Relaxed structures from a DFT study of interstitial Fe at the 90° Shockley partial in Si (Fd-3m)

They can include metastable forms and reference structures, such as a clean host or a free molecule. Learned potentials proposed many of the starting structures, and made any amorphous part.

The defect in the dipole's cell (FeSi576, charge +1, net moment 3 μB), relaxed in r2SCAN:
577
Lattice="18.8602 -18.9094 0.0129 21.0645 18.9094 -0.0214 0 0 15.3992" pbc="T T T"
Si 19.642 -16.149 0.02
Si 21.83 -15.349 0.021
Si 15.075 -12.987 0.015
Si 21.737 -12.992 0.014
Si 17.297 -12.197 0.018
Si 23.921 -12.166 0.013
Si 10.55 -9.86 0.018
Si 17.263 -9.833 0.013
Si 23.892 -9.826 0.008
Si 19.489 -9.05 0.012
Si 19.518 -6.69 0.011
Si 28.321 -5.958 0.016
Si 8.259 -5.882 0.011
Si 15.07 -5.894 0.005
Si 21.745 -5.902 0.007
Si 28.344 -3.621 0.018
Si 15.168 -3.528 0.004
Si 21.849 -3.543 0.007
Si 3.68 -2.757 0.022
Si 17.441 -2.755 0.004
Si 24.084 -2.754 -0.004
Si 17.739 -0.406 0.012
Si 1.086 0.399 0.033
Si 20.26 2.748 0.005
Si 34.018 2.733 0.01
Si 7.34 2.789 0.002
Si 13.745 2.894 0.017
Si 29.332 3.434 0.041
Si 22.51 3.544 0.003
Si 15.954 3.604 0.007
Si 36.233 3.559 0.006
Si 29.365 5.833 0.019
Si 16.016 5.939 0.01
Si 22.618 5.903 0.003
Si 31.612 6.648 0
Si 18.226 6.711 0.003
Si 24.862 6.678 0.005
Si 24.893 9.046 0.003
Si 11.641 9.057 -0.011
Si 18.248 9.057 0.006
Si 13.848 9.815 0.025
Si 20.456 9.849 0
Si 27.128 9.829 0.014
Si 20.422 12.205 -0.001
Si 27.103 12.205 0.002
Si 16.014 12.949 -0.002
Si 22.631 12.995 -0.003
Si 22.536 15.354 -0.004
Si 18.098 16.14 -0.002
Si 30.541 -2.875 0.121
Si 3.35 -0.398 0.083
Si 7.63 0.427 0.073
Si 13.827 12.149 0.05
Si 13.349 0.612 0.263
Si 30.984 -0.577 0.444
Si 11.136 0.616 1.255
Si 33.437 -0.545 1.737
Si 11.719 -3.423 1.806
Si 10.579 2.866 1.76
Si 16.328 -16.139 1.945
Si 18.53 -15.341 1.946
Si 18.425 -12.984 1.94
Si 25.022 -12.963 1.923
Si 13.903 -12.248 1.941
Si 20.632 -12.197 1.938
Si 13.895 -9.857 1.931
Si 20.597 -9.841 1.934
Si 27.181 -9.827 1.907
Si 16.135 -9.059 1.94
Si 29.401 -9.112 1.926
Si 9.431 -9.038 1.943
Si 22.805 -9.044 1.935
Si 29.376 -6.793 1.932
Si 16.166 -6.683 1.941
Si 22.829 -6.693 1.932
Si 9.435 -6.634 1.931
Si 18.413 -5.906 1.937
Si 25.045 -5.914 1.925
Si 11.687 -5.822 1.87
Si 25.131 -3.561 1.926
Si 18.517 -3.542 1.939
Si 33.76 -2.878 1.949
Si 20.768 -2.751 1.928
Si 27.346 -2.787 1.943
Si 14.057 -2.7 1.908
Si 21.045 -0.399 1.911
Si 27.595 -0.431 1.873
Si 23.317 0.391 1.859
Si 37.714 0.41 1.921
Si 23.62 2.74 1.916
Si 4.076 2.76 1.935
Si 16.967 2.756 1.936
Si 32.75 3.394 1.936
Si 19.193 3.547 1.932
Si 25.914 3.491 1.911
Si 6.227 3.605 1.906
Si 12.713 3.728 1.922
Si 32.726 5.81 1.924
Si 19.297 5.902 1.929
Si 25.989 5.868 1.919
Si 12.735 6.035 1.931
Si 14.95 6.736 1.935
Si 21.521 6.698 1.927
Si 8.341 6.761 1.863
Si 28.268 9.031 1.937
Si 14.955 9.064 1.947
Si 21.556 9.058 1.927
Si 17.153 9.848 1.931
Si 23.78 9.846 1.926
Si 17.118 12.191 1.93
Si 23.755 12.211 1.925
Si 19.31 12.989 1.925
Si 25.979 13.009 1.927
Si 19.211 15.34 1.919
Si 21.397 16.144 1.918
Si 21.085 18.503 1.927
Si 31.582 -6.077 2.029
Si 31.587 -3.765 2.021
Si 4.833 -3.534 1.95
Si 7.057 -2.706 1.957
Si 14.53 -0.373 2.009
Si 4.481 0.414 2.003
Si 16.747 0.402 1.96
Si 30.407 2.656 2.021
Si 28.25 6.631 1.957
Si 6.793 -0.34 2.108
Si 29.786 0.361 2.312
Fe 31.439 -1.47 2.458
Si 11.234 -0.342 3.463
Si 34.341 0.364 3.744
Si 9.469 3.681 3.696
Si 26.087 -9.076 3.84
Si 12.777 -9.028 3.848
Si 12.792 -6.629 3.825
Si 28.306 -3.746 3.847
Si 24.07 -2.76 3.847
Si 10.658 -2.648 3.754
Si 24.287 -0.407 3.822
Si 36.624 -0.414 3.818
Si 1.104 0.406 3.85
Si 26.503 0.374 3.765
Si 34.004 2.722 3.841
Si 13.686 2.782 3.828
Si 22.523 3.541 3.842
Si 36.225 3.545 3.843
Si 22.629 5.905 3.846
Si 9.45 6.005 3.765
Si 24.875 6.684 3.841
Si 24.91 9.06 3.845
Si 27.146 12.253 3.847
Si 22.62 12.985 3.848
Si 22.519 15.342 3.843
Si 18.116 16.143 3.847
Si 19.649 -16.144 3.872
Si 21.835 -15.342 3.872
Si 15.072 -13.001 3.862
Si 21.735 -12.992 3.863
Si 17.295 -12.207 3.863
Si 23.927 -12.196 3.858
Si 10.548 -9.866 3.863
Si 23.887 -9.854 3.856
Si 17.264 -9.844 3.86
Si 19.489 -9.058 3.859
Si 19.519 -6.699 3.857
Si 26.083 -6.749 3.85
Si 28.3 -6.054 3.858
Si 15.054 -5.868 3.864
Si 21.743 -5.905 3.856
Si 8.322 -5.802 3.864
Si 21.844 -3.551 3.85
Si 34.822 -3.615 3.894
Si 15.127 -3.491 3.87
Si 8.31 -3.387 3.855
Si 3.655 -2.766 3.866
Si 17.42 -2.742 3.866
Si 3.336 -0.406 3.872
Si 17.722 -0.392 3.92
Si 13.431 0.425 3.901
Si 19.993 0.398 3.869
Si 20.272 2.749 3.853
Si 26.987 2.699 3.871
Si 7.295 2.891 3.857
Si 15.902 3.553 3.857
Si 29.359 5.823 3.91
Si 15.994 5.905 3.859
Si 31.61 6.639 3.856
Si 18.208 6.689 3.852
Si 11.643 6.768 3.853
Si 18.238 9.039 3.852
Si 11.637 9.088 3.861
Si 13.857 9.807 3.881
Si 20.445 9.838 3.852
Si 27.15 9.861 3.853
Si 13.85 12.131 3.929
Si 20.414 12.194 3.851
Si 16.025 12.953 3.867
Si 29.326 3.421 3.97
Si 30.446 -2.925 4.083
Si 7.704 0.602 4.125
Si 29.911 -0.614 4.536
Si 9.907 0.606 5.125
Si 27.672 -0.633 5.505
Si 10.446 2.85 5.629
Si 11.709 -3.433 5.739
Si 33.433 -0.429 5.732
Si 37.73 0.404 5.734
Si 8.357 6.745 5.715
Si 16.309 -16.149 5.794
Si 18.516 -15.352 5.797
Si 18.417 -12.994 5.792
Si 25.023 -12.946 5.797
Si 13.944 -12.201 5.786
Si 20.625 -12.206 5.79
Si 20.587 -9.851 5.787
Si 13.916 -9.826 5.771
Si 27.193 -9.832 5.761
Si 22.794 -9.062 5.78
Si 29.399 -9.07 5.795
Si 9.429 -9.045 5.789
Si 16.151 -9.045 5.782
Si 16.18 -6.678 5.778
Si 22.811 -6.716 5.782
Si 29.394 -6.748 5.806
Si 9.433 -6.644 5.786
Si 18.424 -5.904 5.781
Si 25.022 -5.95 5.776
Si 11.68 -5.83 5.764
Si 4.818 -3.551 5.782
Si 25.08 -3.616 5.775
Si 18.53 -3.546 5.778
Si 27.293 -2.912 5.765
Si 20.779 -2.75 5.777
Si 33.721 -2.79 5.796
Si 7.027 -2.709 5.772
Si 14.017 -2.694 5.818
Si 21.059 -0.401 5.788
Si 4.319 0.408 5.824
Si 16.589 0.408 5.844
Si 23.296 0.406 5.768
Si 16.955 2.75 5.784
Si 4.08 2.772 5.785
Si 23.599 2.754 5.777
Si 19.189 3.54 5.775
Si 25.873 3.528 5.775
Si 32.864 3.516 5.792
Si 6.237 3.629 5.801
Si 12.659 3.581 5.755
Si 12.704 5.926 5.763
Si 19.295 5.899 5.776
Si 25.973 5.895 5.776
Si 32.787 5.889 5.777
Si 14.916 6.691 5.785
Si 21.523 6.689 5.772
Si 28.228 6.665 5.805
Si 14.939 9.03 5.803
Si 21.555 9.049 5.774
Si 28.258 9.051 5.784
Si 17.145 9.814 5.779
Si 23.78 9.834 5.772
Si 17.124 12.156 5.78
Si 23.75 12.199 5.77
Si 19.309 12.985 5.776
Si 25.971 12.994 5.77
Si 19.221 15.341 5.774
Si 21.408 16.146 5.772
Si 21.124 18.511 5.758
Si 31.6 -6.013 5.855
Si 31.607 -3.691 5.932
Si 6.527 -0.374 5.884
Si 14.266 -0.334 5.947
Si 30.639 2.686 5.88
Si 31.248 0.379 6.168
Si 9.813 -0.374 7.31
Si 26.769 0.333 7.525
Si 10.407 -2.681 7.597
Si 24.446 -0.413 7.631
Si 34.526 0.376 7.62
Si 9.465 3.673 7.588
Si 9.441 5.996 7.642
Si 19.646 -16.148 7.722
Si 21.833 -15.346 7.721
Si 15.075 -12.991 7.716
Si 21.74 -12.99 7.715
Si 17.296 -12.198 7.718
Si 23.925 -12.162 7.713
Si 10.549 -9.859 7.716
Si 17.263 -9.834 7.713
Si 23.898 -9.821 7.708
Si 19.488 -9.05 7.712
Si 12.785 -9.049 7.698
Si 26.105 -9.042 7.686
Si 12.814 -6.664 7.675
Si 19.517 -6.69 7.711
Si 26.124 -6.703 7.7
Si 8.258 -5.882 7.71
Si 15.07 -5.894 7.705
Si 21.745 -5.902 7.707
Si 28.336 -5.937 7.724
Si 28.384 -3.593 7.727
Si 34.818 -3.635 7.696
Si 8.184 -3.509 7.699
Si 15.167 -3.528 7.704
Si 21.849 -3.543 7.706
Si 3.681 -2.758 7.723
Si 17.44 -2.755 7.703
Si 24.084 -2.754 7.697
Si 17.738 -0.406 7.712
Si 36.734 -0.41 7.676
Si 1.096 0.4 7.742
Si 19.976 0.4 7.693
Si 20.259 2.749 7.704
Si 27.025 2.694 7.658
Si 34.022 2.711 7.718
Si 7.34 2.789 7.702
Si 13.745 2.893 7.716
Si 29.332 3.437 7.736
Si 22.509 3.545 7.702
Si 15.954 3.604 7.707
Si 36.231 3.555 7.708
Si 29.363 5.834 7.716
Si 16.017 5.939 7.71
Si 22.617 5.903 7.702
Si 31.61 6.649 7.698
Si 11.646 6.736 7.683
Si 18.226 6.71 7.704
Si 24.861 6.679 7.703
Si 24.892 9.046 7.702
Si 11.643 9.058 7.691
Si 18.249 9.056 7.707
Si 13.85 9.818 7.727
Si 20.457 9.848 7.7
Si 27.127 9.83 7.711
Si 20.424 12.203 7.701
Si 27.102 12.206 7.701
Si 16.022 12.939 7.695
Si 22.632 12.994 7.698
Si 22.539 15.352 7.697
Si 18.112 16.135 7.697
Si 3.357 -0.398 7.788
Si 7.629 0.427 7.773
Si 13.831 12.149 7.766
Si 30.594 -2.855 7.866
Si 13.349 0.612 7.963
Si 31.14 -0.61 8.351
Si 11.135 0.615 8.954
Si 33.339 -0.605 9.368
Si 11.719 -3.422 9.506
Si 10.579 2.866 9.46
Si 16.329 -16.142 9.645
Si 18.53 -15.341 9.647
Si 18.425 -12.985 9.64
Si 25.024 -12.961 9.623
Si 13.899 -12.25 9.638
Si 20.632 -12.196 9.637
Si 13.893 -9.858 9.63
Si 20.597 -9.841 9.633
Si 27.186 -9.823 9.607
Si 16.133 -9.059 9.639
Si 29.403 -9.101 9.626
Si 9.43 -9.037 9.642
Si 22.805 -9.043 9.634
Si 29.399 -6.782 9.632
Si 16.166 -6.683 9.641
Si 22.831 -6.693 9.631
Si 9.435 -6.633 9.63
Si 18.412 -5.906 9.637
Si 25.046 -5.911 9.624
Si 11.687 -5.821 9.569
Si 25.136 -3.56 9.624
Si 18.516 -3.542 9.638
Si 33.748 -2.894 9.632
Si 20.767 -2.751 9.627
Si 27.352 -2.787 9.649
Si 14.057 -2.7 9.608
Si 21.045 -0.399 9.61
Si 27.6 -0.429 9.568
Si 23.317 0.391 9.558
Si 37.717 0.407 9.624
Si 23.62 2.74 9.614
Si 4.077 2.76 9.636
Si 16.968 2.756 9.636
Si 32.734 3.392 9.628
Si 19.193 3.548 9.633
Si 25.913 3.49 9.608
Si 6.228 3.607 9.606
Si 12.713 3.728 9.621
Si 32.722 5.808 9.619
Si 19.297 5.903 9.63
Si 25.988 5.868 9.617
Si 12.735 6.035 9.631
Si 14.95 6.736 9.636
Si 21.522 6.697 9.628
Si 8.342 6.764 9.562
Si 28.266 9.034 9.634
Si 14.955 9.063 9.648
Si 21.555 9.057 9.628
Si 17.153 9.846 9.632
Si 23.78 9.845 9.626
Si 17.119 12.189 9.633
Si 23.755 12.21 9.626
Si 19.31 12.988 9.627
Si 25.979 13.008 9.628
Si 19.215 15.338 9.621
Si 21.399 16.143 9.62
Si 21.086 18.502 9.632
Si 31.591 -6.018 9.723
Si 4.833 -3.535 9.652
Si 7.057 -2.706 9.658
Si 14.53 -0.372 9.709
Si 4.483 0.414 9.707
Si 16.747 0.402 9.66
Si 30.384 2.653 9.719
Si 28.248 6.636 9.652
Si 31.578 -3.694 9.789
Si 6.794 -0.34 9.81
Si 29.794 0.348 9.986
Si 11.234 -0.342 11.162
Si 34.263 0.347 11.374
Si 9.469 3.681 11.395
Si 26.087 -9.073 11.538
Si 12.777 -9.027 11.546
Si 26.088 -6.747 11.548
Si 12.792 -6.628 11.524
Si 28.302 -6.046 11.55
Si 21.844 -3.55 11.548
Si 24.069 -2.759 11.542
Si 10.659 -2.648 11.454
Si 24.291 -0.405 11.519
Si 36.572 -0.415 11.492
Si 26.509 0.371 11.466
Si 33.991 2.713 11.525
Si 13.686 2.782 11.527
Si 22.524 3.54 11.542
Si 36.215 3.539 11.537
Si 22.629 5.904 11.546
Si 9.45 6.005 11.464
Si 24.876 6.683 11.541
Si 24.911 9.059 11.545
Si 27.146 12.252 11.547
Si 22.619 12.985 11.549
Si 22.518 15.341 11.546
Si 18.109 16.147 11.543
Si 19.649 -16.145 11.572
Si 21.834 -15.342 11.572
Si 15.067 -13.005 11.558
Si 21.734 -12.992 11.563
Si 17.291 -12.21 11.562
Si 23.926 -12.196 11.558
Si 10.548 -9.864 11.562
Si 23.888 -9.853 11.555
Si 17.263 -9.846 11.559
Si 19.488 -9.059 11.558
Si 19.519 -6.7 11.556
Si 15.054 -5.867 11.564
Si 21.742 -5.905 11.554
Si 8.322 -5.803 11.565
Si 28.325 -3.739 11.554
Si 34.819 -3.612 11.58
Si 15.127 -3.491 11.569
Si 8.31 -3.388 11.555
Si 3.654 -2.767 11.568
Si 17.421 -2.741 11.565
Si 3.334 -0.406 11.575
Si 17.723 -0.392 11.62
Si 1.101 0.405 11.554
Si 13.431 0.425 11.601
Si 19.995 0.397 11.569
Si 20.273 2.749 11.553
Si 26.982 2.7 11.57
Si 7.296 2.891 11.557
Si 15.903 3.553 11.557
Si 29.354 5.835 11.607
Si 15.994 5.904 11.56
Si 31.608 6.643 11.55
Si 18.208 6.689 11.554
Si 11.642 6.769 11.551
Si 18.237 9.04 11.554
Si 11.638 9.088 11.558
Si 13.855 9.812 11.579
Si 20.445 9.839 11.554
Si 27.15 9.86 11.554
Si 13.84 12.135 11.612
Si 20.412 12.195 11.553
Si 16.017 12.955 11.566
Si 30.459 -2.877 11.713
Si 29.314 3.439 11.657
Si 7.706 0.602 11.825
Si 29.885 -0.627 12.174
Si 9.909 0.606 12.825
Si 27.691 -0.618 13.211
Si 10.446 2.85 13.328
Si 11.71 -3.433 13.439
Si 33.419 -0.431 13.404
Si 37.69 0.399 13.417
Si 8.356 6.744 13.413
Si 16.302 -16.15 13.488
Si 18.511 -15.354 13.494
Si 18.414 -12.995 13.49
Si 25.022 -12.947 13.496
Si 13.946 -12.198 13.483
Si 20.623 -12.208 13.489
Si 20.586 -9.852 13.486
Si 13.917 -9.823 13.47
Si 27.191 -9.833 13.458
Si 22.793 -9.062 13.479
Si 29.397 -9.072 13.491
Si 9.43 -9.045 13.489
Si 16.152 -9.044 13.481
Si 29.391 -6.751 13.497
Si 16.181 -6.677 13.478
Si 22.811 -6.716 13.48
Si 9.434 -6.644 13.486
Si 31.593 -6.006 13.543
Si 18.425 -5.904 13.48
Si 25.021 -5.947 13.472
Si 11.681 -5.83 13.463
Si 4.818 -3.552 13.482
Si 25.079 -3.611 13.471
Si 18.531 -3.545 13.478
Si 27.287 -2.901 13.454
Si 20.781 -2.75 13.477
Si 33.698 -2.791 13.479
Si 7.027 -2.709 13.472
Si 14.018 -2.694 13.518
Si 21.063 -0.401 13.488
Si 4.32 0.408 13.524
Si 16.589 0.407 13.544
Si 23.301 0.404 13.467
Si 16.955 2.749 13.484
Si 4.08 2.772 13.484
Si 23.6 2.753 13.478
Si 19.19 3.54 13.475
Si 25.873 3.529 13.475
Si 32.865 3.529 13.478
Si 6.237 3.628 13.501
Si 12.659 3.582 13.454
Si 12.704 5.926 13.462
Si 19.296 5.899 13.477
Si 25.973 5.895 13.477
Si 32.788 5.899 13.472
Si 14.916 6.692 13.485
Si 21.523 6.688 13.472
Si 28.228 6.666 13.506
Si 14.938 9.032 13.498
Si 21.556 9.049 13.474
Si 28.259 9.052 13.486
Si 17.142 9.819 13.481
Si 23.781 9.833 13.472
Si 17.117 12.163 13.479
Si 23.751 12.198 13.47
Si 19.303 12.989 13.476
Si 25.972 12.993 13.471
Si 19.211 15.346 13.473
Si 21.401 16.147 13.472
Si 21.098 18.51 13.452
Si 31.579 -3.682 13.583
Si 6.528 -0.375 13.584
Si 14.266 -0.333 13.646
Si 30.631 2.727 13.563
Si 31.236 0.424 13.739
Si 9.814 -0.373 15.01
Si 26.772 0.334 15.225
Si 10.408 -2.681 15.297
Si 24.449 -0.412 15.334
Si 34.496 0.397 15.294
Si 9.465 3.673 15.287
Si 9.441 5.995 15.341
Si 26.099 -9.05 15.384
Si 12.786 -9.049 15.398
Si 12.814 -6.664 15.375
Si 26.11 -6.714 15.398
Si 34.798 -3.62 15.382
Si 8.185 -3.509 15.399
Si 36.71 -0.406 15.377
Si 19.977 0.399 15.392
Si 27.024 2.694 15.361
Si 11.646 6.735 15.382
